Relaxed structures: Fm-3m Pt(110) on Fd-3m Si(110)

2 cells of Pt(110) on 1 of Si(110), with [001] along [1-10]; the film is strained by −2.4% and −2.4% in the plane and +4.5% along its normal. The learned potential PET-MAD placed the film on the substrate, for up to three pairs of terminations. DFT then relaxed up to 6 Å on each side of the interface, with the rest of the substrate held and the rest of the film rigid, and the same atoms of each slab alone.

The interface (H2Pt18Si24), relaxed in r2SCAN+rVV10:
44
Lattice="3.8403 0 0 0 5.431 0 0 0 50.4" pbc="T T F"
H 0.008 2.223 7.409
H 1.932 4.58 7.409
Si 1.927 0.02 8.624
Si 0.008 1.355 8.626
Si 0.006 2.723 10.525
Si 1.927 4.077 10.523
Si 1.922 0.004 12.439
Si 0.004 1.359 12.437
Si 0 2.716 14.352
Si 1.92 4.073 14.352
Si 1.92 0 16.272
Si 0 1.358 16.272
Si 0 2.716 18.192
Si 1.92 4.073 18.192
Si 1.92 0 20.112
Si 0 1.358 20.112
Si 0 2.716 22.033
Si 1.92 4.073 22.033
Si 1.92 0 23.953
Si 0 1.358 23.953
Si 3.837 2.729 25.852
Si 1.917 4.075 25.887
Si 0.045 1.343 27.732
Si 1.956 5.418 27.82
Si 3.312 2.361 29.726
Si 1.962 4.242 29.87
Pt 0.112 4.123 31.241
Pt 0.05 1.325 31.626
Pt 1.992 2.657 32.936
Pt 2 5.332 32.891
Pt 0.091 3.987 34.34
Pt 0.075 1.27 34.423
Pt 2.008 2.638 35.845
Pt 2.003 5.338 35.823
Pt 0.085 1.273 37.291
Pt 0.085 3.988 37.291
Pt 2.004 2.63 38.73
Pt 2.004 5.345 38.73
Pt 0.084 1.271 40.194
Pt 0.084 3.987 40.194
Pt 2.007 2.627 41.706
Pt 2.007 5.343 41.706
Pt 0.088 1.268 42.994
Pt 0.088 3.983 42.994

The strained slab of Fm-3m Pt(110) alone (Pt18), relaxed in r2SCAN+rVV10:
18
Lattice="3.8403 0 0 0 5.431 0 0 0 25.6" pbc="T T F"
Pt 0.097 1.273 7.161
Pt 0.097 3.988 7.161
Pt 2.018 2.631 8.446
Pt 2.018 5.346 8.446
Pt 0.097 1.274 9.94
Pt 0.097 3.989 9.94
Pt 2.017 2.632 11.372
Pt 2.017 5.347 11.372
Pt 0.096 1.274 12.804
Pt 0.096 3.99 12.804
Pt 2.016 2.632 14.242
Pt 2.016 5.347 14.242
Pt 0.096 1.273 15.706
Pt 0.096 3.989 15.706
Pt 2.019 2.629 17.218
Pt 2.019 5.344 17.218
Pt 0.099 1.27 18.506
Pt 0.099 3.985 18.506
